Relaxed structures: amorphous SiO2/HfO2 with an oxide layer of 75% Ga and 25% Ho

Each slab has the added oxide between SiO2 below and HfO2 above. Learned potentials melted, quenched and relaxed it. DFT then relaxed only its middle, for up to 12 steps.

A slab (Ga6Hf24Ho2O108Si24), relaxed in r2SCAN:
164
Lattice="10.5 0 0 0 10.5 0 0 0 29" pbc="T T F"
O 0.8 4.905 5.426
O 2.121 7.28 5.41
O 3.674 9.359 5.716
O 4.831 1.484 5.82
O 0.813 2.128 5.772
O 10.127 7.461 5.782
O 3.021 3.514 5.887
Si 0.868 6.426 5.994
O 6.137 9.443 6.051
Si 1.425 3.586 6.175
O 0.05 10.174 6.185
Si 4.831 10.38 6.294
Si 3.241 7.932 6.382
Si 4.372 2.923 6.576
O 5.405 4.219 6.56
O 4.287 6.705 6.567
Si 9.913 8.779 6.735
O 6.742 6.724 6.803
Si 0.687 0.964 6.922
Si 6.857 8.357 7.047
O 8.355 8.876 6.965
Si 5.452 5.758 7.174
O 1.055 6.288 7.613
O 2.126 0.716 7.664
O 1.073 3.748 7.75
O 2.691 8.242 7.9
O 4.603 10.493 7.886
O 10.264 1.556 8.145
O 4.023 2.496 8.119
O 0.096 8.623 8.197
Si 3.498 0.993 8.517
Si 1.317 7.613 8.503
O 6.269 8.581 8.533
O 5.309 5.519 8.78
Si 0.381 2.865 8.905
O 9.644 3.509 9.69
O 1.46 2.494 10.035
O 3.461 0.886 10.12
O 1.127 7.309 10.086
Si 6.6 8.869 10.093
Si 4.701 5.446 10.25
O 3.484 6.493 10.227
O 7.563 7.609 10.546
O 7.385 10.27 10.477
O 4.144 4.036 10.735
O 7.868 4.877 10.752
O 5.174 8.879 10.848
Si 2.253 1.513 11.02
Si 8.84 3.614 11.096
Si 2.25 6.866 11.145
O 1.448 0.162 11.438
O 8.011 2.22 11.444
Si 7.336 6.254 11.391
O 5.684 6.015 11.454
Si 7.33 0.769 11.784
O 2.665 8.177 12.021
O 1.853 5.556 12.087
Ga 3.119 4.054 12.222
O 9.825 3.99 12.306
O 5.804 0.823 12.364
O 2.603 2.33 12.363
Ga 4.917 9.718 12.408
Si 1.877 9.529 12.485
O 7.661 6.376 12.949
O 0.484 8.985 13.028
O 8.094 10.475 13.03
Ga 0.33 5.068 13.323
O 3.132 10.186 13.408
O 4.152 4.742 13.603
O 5.514 8.494 13.646
Ho 5.818 6.364 13.89
O 10.46 6.597 14.177
O 10.143 1.015 14.251
Si 0.174 8.151 14.398
Si 8.924 10.495 14.412
O 6.396 3.872 14.451
O 1.146 3.968 14.524
O 4.236 2.311 14.772
Si 4.771 3.763 14.76
Ga 3.192 0.893 14.905
O 9.315 8.951 14.877
O 8.848 3.44 15.132
O 1.465 8.466 15.323
Hf 0.088 2.56 15.35
Ho 6.212 9.375 15.448
Si 7.542 4.206 15.567
O 7.891 0.364 15.679
O 7.625 5.832 15.725
O 1.723 1.254 15.95
O 4.667 7.517 16.02
O 4.424 10.395 15.996
O 4.729 4.652 16.097
Ga 3.038 8.435 16.117
O 7.225 3.851 17.173
O 9.99 1.899 17.305
O 2.594 7.086 17.439
Hf 4.368 5.955 17.51
O 9.897 7.114 17.524
O 9.965 4.574 17.561
O 6.698 9.305 17.558
O 2.677 9.616 17.566
O 2.628 4.621 17.667
O 9.923 9.925 17.707
Hf 8.245 5.88 17.764
Ga 4.555 0.368 17.884
Hf 8.103 0.447 17.851
Hf 1.173 0.611 17.87
Hf 1 5.881 18.01
O 6.295 6.423 17.983
O 6.099 1.418 18.077
O 3.253 1.605 18.234
Hf 6.561 3.187 18.985
Hf 9.868 3.178 19.035
Hf 2.784 3.292 19.116
Hf 9.843 8.476 19.119
O 8.239 1.983 19.231
Hf 6.311 8.159 19.166
Hf 2.78 8.403 19.195
O 1.063 2.082 19.275
O 4.717 4.167 19.308
O 4.411 7.2 19.296
O 8.171 7.279 19.331
O 8.126 4.552 19.501
O 1.068 7.267 19.481
O 4.633 9.764 19.451
O 1.046 4.579 19.618
O 1.162 9.838 19.606
O 8.138 9.806 19.591
O 2.877 3.395 21.218
O 6.374 3.397 21.22
O 9.876 3.391 21.222
O 2.877 8.643 21.234
O 6.375 8.644 21.234
O 9.876 8.64 21.232
O 2.877 0.669 21.421
O 6.379 0.669 21.423
O 9.877 0.664 21.426
O 2.876 5.921 21.418
O 6.382 5.921 21.423
O 9.879 5.919 21.419
Hf 1.127 4.807 21.704
Hf 4.628 4.809 21.704
Hf 8.129 4.807 21.707
Hf 1.128 10.055 21.717
Hf 4.627 10.056 21.717
Hf 8.126 10.055 21.719
Hf 2.878 2.146 22.803
Hf 6.378 2.145 22.804
Hf 9.878 2.14 22.805
Hf 2.878 7.388 22.813
Hf 6.379 7.39 22.815
Hf 9.879 7.387 22.813
O 1.128 0.997 23.235
O 4.628 0.998 23.234
O 8.128 0.996 23.239
O 1.13 3.436 23.174
O 4.624 3.437 23.174
O 8.123 3.434 23.176
O 1.127 6.241 23.234
O 4.627 6.242 23.233
O 8.133 6.241 23.237
O 1.128 8.682 23.189
O 4.626 8.682 23.189
O 8.123 8.681 23.19

A slab (Ga6Hf24Ho2O108Si24), relaxed in r2SCAN:
164
Lattice="10.5 0 0 0 10.5 0 0 0 29" pbc="T T F"
O 8.537 1.519 5.37
O 7.627 9.33 5.407
O 7.318 6.586 5.472
O 8.149 4.062 5.645
O 9.685 7.836 5.603
O 0.241 3.421 5.713
O 1.026 5.926 5.877
Si 9.214 2.897 6.029
O 5.529 4.662 6.017
Si 8.112 7.9 6.037
Si 7.677 0.293 6.101
Si 7.079 5.138 6.207
O 2.837 4.144 6.264
O 6.146 0.677 6.535
Si 1.261 4.443 6.514
Si 0.442 7.311 6.455
O 1.574 8.473 6.721
Si 4.309 4.074 6.943
O 4.557 2.524 7.255
O 8.451 0.153 7.519
O 9.367 2.627 7.627
O 7.882 7.853 7.658
O 7.405 5.312 7.799
Si 5.653 1.527 7.854
O 10.353 6.924 7.906
O 3.285 7.091 8.019
O 0.984 4.418 8.134
Si 2.449 8.462 8.105
Si 8.473 1.536 8.387
O 4.376 4.827 8.377
O 7.002 2.208 8.457
O 3.362 9.729 8.453
Si 7.291 6.694 8.647
O 5.745 7.101 8.795
Si 4.351 6.326 8.953
O 4.985 0.922 9.197
O 1.246 8.72 9.177
Si 0.385 7.405 9.379
Si 1.005 4.727 9.704
Si 3.807 0.009 9.779
O 1.444 6.274 9.804
O 9.101 1.511 9.905
O 7.7 6.177 10.112
O 2.373 0.55 10.317
O 10.018 4.729 10.445
O 3.961 6.151 10.522
O 9.772 7.413 10.514
O 2.209 4.032 10.569
Si 9.069 5.996 10.919
O 4.463 9.653 11.017
Si 3.113 5.121 11.447
O 0.08 0.22 11.544
Si 9.288 1.19 11.503
Si 1.604 10.269 11.547
O 1.524 8.659 11.675
O 7.865 0.733 12.057
O 1.972 5.81 12.399
O 4.164 4.447 12.477
O 8.773 5.966 12.509
Si 4.033 9.649 12.593
O 2.709 0.105 12.735
O 9.851 2.201 12.773
O 8.6 8.716 12.8
Ga 1.786 7.575 13.06
O 3.76 8.101 13.096
Si 8.97 7.335 13.474
O 5.172 10.176 13.617
Ho 7.394 10.16 13.72
O 0.038 7.084 13.856
Si 4.35 4.304 14.096
Ho 0.786 4.92 14.066
Si 9.959 1.736 14.364
O 5.375 3.136 14.412
O 2.824 4.037 14.67
O 0.134 0.306 14.829
O 5.02 5.704 14.768
O 2.313 6.909 14.777
Ga 4.1 7.313 14.798
O 7.973 7.288 14.765
O 8.378 1.492 14.86
O 0.373 2.898 15.037
O 2.562 9.876 15.25
O 7.587 4.386 15.337
Ga 4.338 10.198 15.499
Hf 6.803 2.633 15.68
O 5.024 8.478 15.837
Si 1.132 10.079 15.94
O 5.458 1.026 15.971
Hf 7.023 6.101 15.992
O 0.894 5.155 16.212
Ga 1.963 3.409 16.285
O 0.507 8.617 16.416
Ga 1.496 6.974 16.459
O 1.179 0.401 17.353
O 3.338 2.784 17.358
O 8.428 6.024 17.394
O 3.062 7.162 17.45
O 6.238 2.925 17.574
O 5.993 6.748 17.643
O 8.872 3.088 17.696
O 3.704 10.152 17.678
O 0.882 3.172 17.848
O 9.179 10.143 17.882
O 6.174 10.069 17.976
Hf 4.874 1.386 18.058
Hf 10.015 4.824 18.126
O 0.475 6.739 18.129
Hf 4.817 8.398 18.1
Ga 10.104 8.488 18.241
Hf 10.031 1.464 18.265
O 8.576 8.149 19.241
Hf 7.397 3.174 19.308
Hf 2.379 3.264 19.325
O 3.32 4.983 19.277
Hf 7.308 6.466 19.262
Hf 2.262 6.635 19.333
Hf 7.596 10.01 19.318
Hf 2.317 10.225 19.292
O 8.556 1.384 19.612
O 3.414 1.454 19.552
O 8.68 4.863 19.608
O 3.409 8.423 19.609
O 0.852 8.745 19.619
O 6.046 1.515 19.738
O 0.845 1.34 19.774
O 0.849 4.84 19.764
O 6.169 4.824 19.768
O 6.11 8.274 19.762
O 2.01 3.143 21.426
O 7.257 3.147 21.405
O 2.008 6.647 21.429
O 7.255 6.652 21.408
O 2.01 10.149 21.427
O 7.255 10.158 21.404
O 4.728 3.15 21.609
O 9.982 3.144 21.613
O 9.983 6.648 21.616
O 4.726 6.651 21.605
O 9.982 10.147 21.611
O 4.726 10.151 21.607
Hf 0.6 1.396 21.908
Hf 5.845 1.401 21.888
Hf 0.597 4.896 21.91
Hf 5.844 4.901 21.889
Hf 0.598 8.399 21.91
Hf 5.843 8.402 21.886
Hf 3.264 3.147 23.008
Hf 8.505 3.146 22.994
Hf 3.265 6.648 23.008
Hf 8.506 6.649 22.995
Hf 3.264 10.148 23.009
Hf 8.506 10.149 22.992
O 1.969 1.4 23.385
O 4.414 1.397 23.425
O 7.213 1.405 23.364
O 9.655 1.395 23.427
O 1.968 4.898 23.385
O 4.412 4.9 23.423
O 7.212 4.903 23.362
O 9.652 4.896 23.426
O 1.969 8.4 23.385
O 4.413 8.398 23.424
O 7.213 8.408 23.358
O 9.653 8.399 23.428

A slab (Ga6Hf24Ho2O108Si24), relaxed in r2SCAN:
164
Lattice="10.5 0 0 0 10.5 0 0 0 29" pbc="T T F"
O 0.289 7.352 5.467
O 8.168 8.371 5.466
O 7.539 0.433 5.625
O 5.524 9.154 5.597
O 8.546 5.795 5.675
O 2.95 8.216 5.672
O 7.878 3.098 6.001
Si 9.219 7.242 6
Si 7.068 9.426 6.067
O 3.415 0.221 6.328
Si 4.06 9.236 6.327
O 9.895 1.526 6.394
O 10.325 4.081 6.372
Si 1.636 7.568 6.393
Si 8.265 1.59 6.503
O 1.94 2.366 6.521
Si 8.732 4.411 6.494
Si 0.412 2.685 6.937
O 2.099 6.208 7.166
Si 2.875 1.327 7.371
O 9.375 7.399 7.617
O 1.203 8.597 7.583
O 7.112 9.356 7.699
O 4.313 8.902 7.878
O 4.19 2.051 8.017
O 8.316 4.594 8.037
O 7.849 1.303 8.081
O 9.588 9.929 8.331
Si 10.303 8.498 8.381
O 1.874 0.763 8.561
O 0.317 2.795 8.566
O 5.764 4.244 8.566
O 3.12 4.274 8.591
Si 2.657 5.803 8.641
Si 8.041 10.284 8.667
Si 4.426 3.384 8.92
O 3.954 6.67 9.097
Si 7.175 4.762 9.176
Si 4.014 8.245 9.348
Si 0.972 1.696 9.537
O 7.131 6.286 9.626
O 1.583 6.116 9.826
O 10.464 8.086 9.97
O 2.582 8.556 10.121
O 7.604 10.142 10.223
O 10.325 0.841 10.302
O 7.657 3.782 10.403
O 5.174 8.563 10.438
O 4.481 3.059 10.458
Si 1.42 7.516 10.64
O 1.838 2.368 10.733
Ho 8.461 7.186 10.948
O 9.482 5.444 11.38
Si 8.677 4.087 11.637
Si 7.35 0.199 11.775
Si 10.006 1.222 11.846
Ga 4.924 2.178 11.889
O 9.632 2.779 11.918
O 6.67 1.64 12.016
Si 5.583 8.283 11.981
Si 2.153 1.85 12.239
O 1.284 7.416 12.231
O 8.834 0.277 12.403
O 3.546 1.078 12.374
O 6.621 7.106 12.351
O 6.4 9.612 12.477
O 0.874 0.915 12.673
O 4.281 8.095 12.92
O 7.854 4.249 13.024
O 9.04 7.997 12.953
O 2.123 3.13 13.289
O 5.106 3.369 13.287
Ga 0.135 7.552 13.64
Hf 6.942 2.925 14.186
Ho 7.693 7.276 14.375
Si 4.267 7.521 14.428
O 3.85 5.991 14.486
Ga 4.249 4.257 14.617
O 7.237 1.097 14.758
Si 1.584 2.921 14.813
O 9.607 6.164 14.902
O 0.186 3.678 14.996
O 0.548 8.687 15.019
O 1.632 1.378 15.224
O 5.665 7.799 15.294
O 3.393 8.572 15.316
O 8.039 4.06 15.623
Si 9.566 4.68 15.645
O 5.614 3.521 15.664
O 2.844 3.582 15.697
Hf 1.93 9.995 15.667
O 8.308 8.852 15.911
Ga 7.696 0.114 16.188
Hf 4.852 8.832 16.978
Hf 10.043 8.394 17.052
O 8.783 1.192 17.156
Ga 6.54 3.837 17.233
O 9.857 4.795 17.208
O 1.034 7.094 17.21
O 0.76 10.055 17.232
O 3.325 10.169 17.233
O 6.02 0.035 17.283
Ga 3.269 3.234 17.494
O 5.902 5.482 17.605
O 4.962 2.774 18.105
O 3.904 7.476 18.05
O 2.29 4.577 18.278
O 9.017 7.002 18.295
O 2.206 2.07 18.486
O 7.721 3.349 18.579
O 9.103 9.498 18.642
O 6.297 8.282 18.711
Hf 2.042 6.748 18.842
Hf 9.048 4.922 18.95
Hf 1.958 10.419 18.932
Hf 5.473 1.062 18.971
Hf 9.019 1.379 19.031
Hf 5.403 6.468 19.164
O 1.563 8.582 19.342
O 10.117 3.151 19.362
Hf 8.126 8.143 19.581
Hf 1.472 3.488 19.738
O 3.857 0.311 19.8
O 0.289 0.663 19.848
O 7.239 0.666 19.815
O 0.426 5.522 19.837
O 3.699 5.782 19.935
O 7.347 5.981 19.883
O 1.982 1.931 21.48
O 5.478 1.927 21.479
O 8.981 1.925 21.479
O 1.974 7.179 21.474
O 5.481 7.176 21.476
O 8.983 7.176 21.477
O 8.981 4.648 21.666
O 1.979 4.652 21.67
O 5.481 4.651 21.67
O 1.981 9.904 21.671
O 5.48 9.901 21.668
O 8.981 9.9 21.668
Hf 0.231 0.52 21.962
Hf 3.731 0.521 21.963
Hf 7.231 0.518 21.961
Hf 0.229 5.77 21.959
Hf 3.73 5.768 21.958
Hf 7.232 5.767 21.959
Hf 1.98 3.185 23.063
Hf 5.48 3.183 23.062
Hf 8.981 3.184 23.061
Hf 1.979 8.433 23.059
Hf 5.48 8.433 23.058
Hf 8.981 8.432 23.059
O 0.231 1.893 23.434
O 3.731 1.893 23.435
O 7.23 1.892 23.43
O 0.23 7.142 23.432
O 3.726 7.143 23.426
O 7.232 7.142 23.429
O 0.228 4.335 23.488
O 3.73 4.335 23.488
O 7.232 4.334 23.489
O 0.229 9.584 23.488
O 3.731 9.583 23.488
O 7.229 9.583 23.488

A slab (Ga6Hf24Ho2O108Si24), relaxed in r2SCAN:
164
Lattice="10.5 0 0 0 10.5 0 0 0 29" pbc="T T F"
O 8.62 4.161 5.373
O 0.747 5.16 5.531
O 5.714 4.137 5.566
O 2.702 7.331 5.659
O 5.277 7.773 5.845
O 3.892 2.138 5.993
Si 7.195 4.681 6.044
O 7.341 6.293 5.982
Si 10.064 4.243 6.193
Si 2.022 5.938 6.248
O 3.81 9.864 6.17
O 3.202 4.806 6.282
Si 4.367 3.67 6.416
Si 3.845 8.242 6.413
O 0.061 2.708 6.542
O 7.486 8.92 6.631
Si 6.628 7.547 6.699
O 9.301 0.423 6.811
Si 3.911 0.792 6.951
O 9.757 8.275 7.545
Si 8.727 9.537 7.463
O 7.202 4.192 7.582
O 9.688 4.899 7.644
O 1.394 6.51 7.631
Si 9.943 1.676 7.666
O 5.21 1.019 7.947
O 2.667 0.768 7.962
O 4.679 3.568 8.005
O 3.847 7.892 8.017
O 6.277 7.185 8.266
Si 0.535 7.675 8.351
Si 8.517 4.153 8.501
O 8.979 2.593 8.618
O 1.433 8.998 8.595
O 0.371 0.977 8.798
Si 5.148 2.332 8.934
O 8.257 10.079 8.913
Si 1.675 0.043 8.999
Si 4.896 7.31 9.124
O 6.717 2.147 9.426
Si 7.586 0.794 9.884
O 8.242 4.89 9.916
O 4.14 6.089 9.861
O 0.264 7.488 9.937
O 4.327 2.095 10.325
O 5.423 8.287 10.27
O 1.676 10.143 10.595
O 6.446 0.007 10.77
O 8.694 1.25 10.946
Si 1.197 8.556 10.856
O 2.571 7.776 11.142
Si 3.211 6.287 11.22
Si 6.501 8.986 11.242
O 2.14 5.136 11.39
O 8.06 8.518 11.389
Si 8.092 5.283 11.492
O 6.657 6.029 11.913
Si 4.568 1.891 11.964
O 9.261 6.285 11.953
O 0.129 8.643 12.122
Ga 8.041 2.122 12.361
O 7.997 3.969 12.396
Si 9.177 7.849 12.377
O 6.12 2.145 12.492
O 4.252 6.301 12.487
O 3.936 0.528 12.569
O 3.914 3.248 12.615
O 1.049 2.558 12.747
Ga 2.149 3.941 12.742
O 5.892 8.571 12.683
Si 5.671 6.993 12.891
Ho 5.788 4.2 13.477
O 9.023 1.718 13.841
O 1.607 10.324 13.771
Ga 0.43 1.387 13.92
Si 3.302 0.009 14.028
O 1.667 7.296 13.993
O 9.127 8.035 13.973
Ga 0.62 8.731 14.197
O 5.917 6.585 14.402
O 2.032 4.688 14.468
O 3.984 9.164 14.602
O 3.369 1.221 15.062
O 7.274 4.014 15.204
O 4.627 4.102 15.197
Si 1.891 6.202 15.154
O 0.262 1.849 15.739
Hf 8.75 2.726 15.729
O 10.339 9.465 15.669
Ho 2.85 3.076 15.879
Hf 5.136 8.041 15.94
Ga 8.801 8.444 16.049
O 0.546 6.147 16.059
O 3.176 6.562 16.104
O 7.016 8.918 16.066
Ga 5.976 4.71 16.337
O 7.884 1.348 16.582
O 5.536 6.348 17.089
Hf 0.324 0.394 17.336
O 9.136 3.93 17.377
O 8.901 7.122 17.433
O 4.927 9.332 17.408
O 2.165 1.708 17.546
O 1.941 4.438 17.596
O 1.857 9.62 17.604
O 5.046 3.888 17.719
O 9.016 9.804 17.685
O 5.347 1.25 17.773
Hf 10.371 5.573 17.81
Hf 6.88 10.398 17.777
Hf 3.728 5.575 17.988
Hf 3.593 0.301 18.143
O 10.437 1.754 18.789
O 3.244 7.063 19.011
O 0.265 7.031 19.131
O 7.326 1.568 19.199
Hf 1.912 3.017 19.204
Hf 9.041 8.405 19.186
Hf 5.542 2.704 19.275
Hf 8.797 2.946 19.266
Hf 1.858 8.381 19.295
O 3.627 1.84 19.541
O 7.243 9.328 19.472
O 0.082 4.275 19.599
O 7.125 4.115 19.652
O 3.468 4.376 19.677
O 0.107 9.572 19.688
O 3.373 9.693 19.736
O 1.845 3.104 21.33
O 5.343 3.11 21.328
O 8.852 3.104 21.33
O 1.848 8.354 21.338
O 5.347 8.358 21.335
O 8.856 8.353 21.338
O 1.844 0.381 21.533
O 5.345 0.383 21.527
O 8.848 0.38 21.532
O 1.846 5.632 21.531
O 5.348 5.636 21.523
O 8.848 5.633 21.527
Hf 0.097 4.519 21.816
Hf 3.597 4.522 21.811
Hf 7.097 4.523 21.811
Hf 0.097 9.768 21.824
Hf 3.594 9.77 21.82
Hf 7.095 9.771 21.819
Hf 1.845 1.859 22.918
Hf 5.344 1.859 22.912
Hf 8.846 1.857 22.916
Hf 1.848 7.105 22.922
Hf 5.349 7.106 22.917
Hf 8.85 7.104 22.921
O 0.094 0.711 23.346
O 3.595 0.713 23.342
O 7.093 0.713 23.34
O 0.095 3.153 23.291
O 3.594 3.154 23.286
O 7.093 3.153 23.282
O 0.096 5.958 23.343
O 3.601 5.959 23.339
O 7.098 5.96 23.338
O 0.1 8.4 23.3
O 3.596 8.402 23.294
O 7.099 8.402 23.291

A slab (Ga6Hf24Ho2O108Si24), relaxed in r2SCAN:
164
Lattice="10.5 0 0 0 10.5 0 0 0 29" pbc="T T F"
O 6.755 5.609 5.42
O 3.919 6.022 5.41
O 9.316 6.219 5.427
O 10.026 8.776 5.426
O 8.464 3.611 5.594
O 1.366 6.71 5.593
O 8.96 0.891 5.809
Si 8.218 5.173 5.993
Si 10.4 7.28 5.994
O 2.693 2.35 6.107
Si 5.292 5.45 6.093
O 5.055 3.831 6.161
O 0.951 0.298 6.274
Si 9.948 10.167 6.277
Si 2.692 6.386 6.444
Si 8.991 2.382 6.513
O 4.995 1.237 6.801
Si 4.161 2.634 6.779
O 0.071 2.704 6.786
Si 1.38 1.749 6.872
O 3.12 7.67 7.338
O 5.299 9.043 7.413
O 2.547 5.173 7.537
O 5.401 6.365 7.46
O 8.339 5.241 7.612
O 10.437 7.407 7.625
O 9.418 9.768 7.775
Si 5.199 0.071 7.928
O 8.08 2.36 7.867
Si 4.609 7.704 7.995
O 3.86 3.095 8.301
O 1.715 1.569 8.436
O 6.625 0.3 8.635
Si 9.597 8.398 8.625
O 3.906 0.121 8.906
Si 3.162 4.442 8.865
O 8.208 7.57 8.894
Si 8.342 5.941 9.053
Si 7.672 1.458 9.188
Si 2.716 1.019 9.636
O 4.82 7.517 9.61
O 9.083 0.898 9.823
O 4.405 4.948 9.838
O 6.908 5.657 9.841
O 1.922 4.316 9.853
O 9.556 5.315 9.911
O 10.155 8.75 10.046
O 6.842 2.345 10.245
Ga 0.228 4.027 10.266
Si 5.443 6.17 10.281
O 1.455 0.347 10.421
O 3.538 1.96 10.654
Si 10.44 0.931 10.783
O 0.042 2.515 11.165
Ho 5.166 3.085 11.197
Si 10.041 8.769 11.669
O 5.362 6.031 11.894
O 0.659 7.611 11.913
O 10.164 10.38 11.996
O 8.728 8.363 12.492
O 2.524 5.945 13.061
Si 1.221 6.904 13.243
O 6.208 8.112 13.262
Si 5.928 6.564 13.364
O 2.347 2.725 13.466
O 5.109 3.042 13.466
Ga 7.584 9.272 13.591
O 6.997 5.397 13.849
O 7.658 0.534 13.951
O 0.12 6.046 14.016
O 1.82 8.254 14.011
Si 3.716 2.673 14.274
O 0.726 0.27 14.524
Ga 0.99 2.049 14.526
O 9.819 2.839 14.475
O 4.881 6.183 14.618
Ga 3.133 5.623 14.733
Ga 8.569 1.611 15.046
Si 1.177 9.329 14.993
O 3.787 1.26 15.06
Hf 5.977 4.292 15.13
O 3.896 3.914 15.378
O 7.831 8.843 15.5
O 5.182 9.571 15.478
Ho 10.354 4.735 15.612
O 10.395 8.576 15.635
O 7.247 2.88 15.735
Si 3.919 10.411 15.907
O 1.912 5.905 16.049
O 2.456 9.587 16.049
O 1.464 2.928 16.097
O 8.704 6.326 16.051
Si 9.028 7.928 16.119
Ga 6.537 9.509 16.702
O 9.106 1.389 16.945
O 5.952 4.73 17.32
O 4.002 0.182 17.503
O 6.529 0.667 17.654
O 6.199 7.939 17.675
O 8.746 8.03 17.715
Hf 7.689 2.451 17.776
O 8.483 4.404 17.816
O 0.62 4.602 17.811
O 0.905 8.087 17.943
Hf 2.054 2.942 17.99
Hf 7.534 6.244 17.955
Hf 1.961 6.312 18.008
O 1.388 0.943 18.058
O 3.423 7.684 18.292
Hf 2.329 9.593 18.31
O 3.197 4.811 18.568
O 3.917 2.484 18.754
Hf 5.012 4.282 19.12
Hf 5.103 0.812 19.199
Hf 10.216 0.932 19.284
O 8.983 2.542 19.4
Hf 9.905 4.468 19.385
Hf 5.069 8.108 19.361
Hf 9.973 8.134 19.378
O 9.06 9.895 19.416
O 8.809 6.285 19.52
O 6.286 2.668 19.577
O 6.014 6.152 19.63
O 0.985 2.864 19.75
O 3.754 9.777 19.723
O 0.899 6.193 19.801
O 6.253 9.677 19.827
O 1.01 9.681 19.866
O 5.068 0.954 21.43
O 10.318 0.959 21.427
O 5.071 4.455 21.43
O 10.321 4.46 21.429
O 5.073 7.96 21.433
O 10.325 7.952 21.43
O 2.343 0.954 21.623
O 7.592 0.955 21.627
O 2.346 4.455 21.625
O 7.596 4.456 21.624
O 2.351 7.954 21.624
O 7.598 7.953 21.626
Hf 1.229 2.705 21.911
Hf 6.478 2.706 21.914
Hf 1.231 6.205 21.914
Hf 6.482 6.204 21.914
Hf 1.231 9.703 21.91
Hf 6.479 9.703 21.915
Hf 3.814 0.953 23.012
Hf 9.063 0.955 23.012
Hf 3.814 4.452 23.014
Hf 9.066 4.455 23.013
Hf 3.817 7.953 23.015
Hf 9.068 7.954 23.014
O 2.665 2.702 23.44
O 5.105 2.704 23.382
O 7.915 2.706 23.441
O 10.356 2.707 23.38
O 2.667 6.205 23.444
O 5.109 6.202 23.383
O 7.918 6.204 23.443
O 10.359 6.205 23.386
O 2.666 9.703 23.439
O 5.109 9.706 23.388
O 7.917 9.703 23.44
O 10.358 9.707 23.378

A slab (Ga6Hf24Ho2O108Si24), relaxed in r2SCAN:
164
Lattice="10.5 0 0 0 10.5 0 0 0 28" pbc="T T F"
O 9.346 1.275 5.134
O 10.116 6.56 5.12
O 10.09 9.16 5.05
O 9.196 4.045 5.266
O 2.081 8.043 5.36
Si 0.441 7.893 5.632
O 7.469 5.895 5.8
Si 9.2 10.285 5.826
Si 9.087 5.543 5.911
O 7.614 9.796 5.923
O 4.703 9.292 5.95
O 5.853 1.203 6.117
Si 9.341 2.633 6.055
O 4.55 5.86 6.107
Si 3.198 8.731 6.432
Si 6.062 10.117 6.462
O 5.995 3.833 6.577
Si 6.083 5.442 6.574
O 8.076 2.392 7.035
O 0.166 2.857 6.957
O 2.293 9.936 7.026
Si 6.465 2.39 7.06
O 10.027 10.475 7.231
Si 3.392 6.002 7.308
O 0.282 7.858 7.273
O 1.754 5.787 7.375
O 9.614 5.577 7.488
O 3.493 7.612 7.585
Si 1.002 10.329 7.926
O 6.267 6.156 8.017
Si 0.398 6.431 8.084
O 6.15 9.936 8.078
O 3.85 4.76 8.278
O 1.461 1.271 8.507
Si 0.568 2.601 8.499
O 6.029 2.026 8.577
O 1.398 3.84 9.093
Si 6.302 0.554 9.228
O 0.733 9.477 9.266
O 9.749 2.309 9.356
Si 2.964 4.07 9.501
Si 6.378 6.215 9.647
O 0.584 6.854 9.625
O 3.484 2.571 9.841
O 7.797 0.485 9.872
O 7.864 6.794 10.017
O 5.09 0.374 10.262
O 6.122 4.752 10.297
Si 8.742 1.695 10.416
Si 0.61 8.333 10.369
O 5.339 7.169 10.488
O 2.955 5.133 10.719
O 7.777 2.895 10.807
Si 4.167 1.557 10.899
O 9.682 8.402 11.161
O 1.879 8.63 11.336
Si 6.472 3.614 11.381
Si 8.349 7.511 11.403
O 5.246 2.568 11.61
O 9.581 1.277 11.749
O 3.121 0.64 11.797
Si 5.504 7.783 12.003
O 7.069 8.393 11.989
Si 2.286 5.006 12.213
O 0.72 5.384 12.195
O 4.351 8.88 12.256
Si 2.872 9.546 12.257
O 2.448 3.4 12.502
O 8.586 6.391 12.553
O 6.939 4.133 12.841
Ga 9.799 5.068 13.2
Si 9.336 1.687 13.29
O 3.076 5.949 13.272
O 5.529 6.794 13.298
O 7.736 1.36 13.658
O 9.658 3.205 13.732
O 2.21 9.512 13.746
Ga 3.273 2.882 13.967
O 4.978 2.143 14.134
O 10.09 0.652 14.283
Ga 6.568 3.058 14.261
Ho 7.394 6.505 14.537
Ga 1.294 0.27 14.685
Ga 7.527 10.381 14.708
O 2.704 1.368 14.914
O 9.277 5.476 14.898
Hf 4.188 6.039 14.929
O 8.434 8.787 15.017
O 5.769 4.716 15.077
O 5.771 10.091 15.126
O 2.942 4.228 15.158
Ga 4.454 0.864 15.396
O 5.846 7.364 15.86
O 7.346 2.769 15.964
Ho 9.447 3.792 16.238
O 3.27 7.31 16.436
O 0.853 10.247 16.522
O 0.794 2.451 16.622
O 7.754 0.075 16.709
O 4.379 2.28 16.769
Hf 9.414 9.208 16.797
O 0.782 4.99 16.905
O 4.058 10.057 16.948
Hf 2.376 3.733 17.041
O 4.206 4.989 17.043
O 7.614 5.137 16.964
Hf 6.082 8.97 16.977
Hf 5.953 3.877 17.081
O 0.354 7.866 17.281
Hf 2.287 8.843 17.312
O 7.992 8.096 17.628
Hf 0.66 1.271 18.251
O 9.333 2.367 18.278
Hf 4.2 1.09 18.426
Hf 7.715 1.223 18.424
Hf 0.723 6.231 18.419
Hf 4.066 6.413 18.431
O 6.105 2.385 18.541
Hf 7.492 6.362 18.479
O 5.634 7.634 18.484
O 2.466 2.281 18.554
O 9.529 10.288 18.676
O 2.411 7.588 18.841
O 2.355 10.296 18.837
O 5.962 10.318 18.8
O 2.404 5.003 18.866
O 5.883 5.083 18.902
O 9.38 5.541 18.897
O 0.658 0.984 20.53
O 4.17 0.979 20.534
O 7.67 0.983 20.532
O 0.653 6.232 20.527
O 4.169 6.229 20.529
O 7.657 6.234 20.53
O 0.658 3.708 20.72
O 4.161 3.703 20.718
O 7.659 3.707 20.722
O 0.664 8.958 20.716
O 4.166 8.956 20.722
O 7.665 8.957 20.727
Hf 2.41 4.822 21.008
Hf 5.91 4.826 21.013
Hf 9.408 4.826 21.011
Hf 2.415 10.074 21.013
Hf 5.917 10.074 21.016
Hf 9.414 10.078 21.014
Hf 0.659 2.241 22.112
Hf 4.162 2.241 22.113
Hf 7.662 2.241 22.113
Hf 0.661 7.492 22.107
Hf 4.163 7.488 22.11
Hf 7.663 7.489 22.114
O 2.412 0.95 22.48
O 5.918 0.951 22.485
O 9.415 0.95 22.487
O 2.41 3.39 22.538
O 5.907 3.392 22.542
O 9.409 3.393 22.54
O 2.411 6.199 22.472
O 5.912 6.199 22.486
O 9.408 6.2 22.482
O 2.412 8.639 22.538
O 5.912 8.64 22.544
O 9.417 8.642 22.54
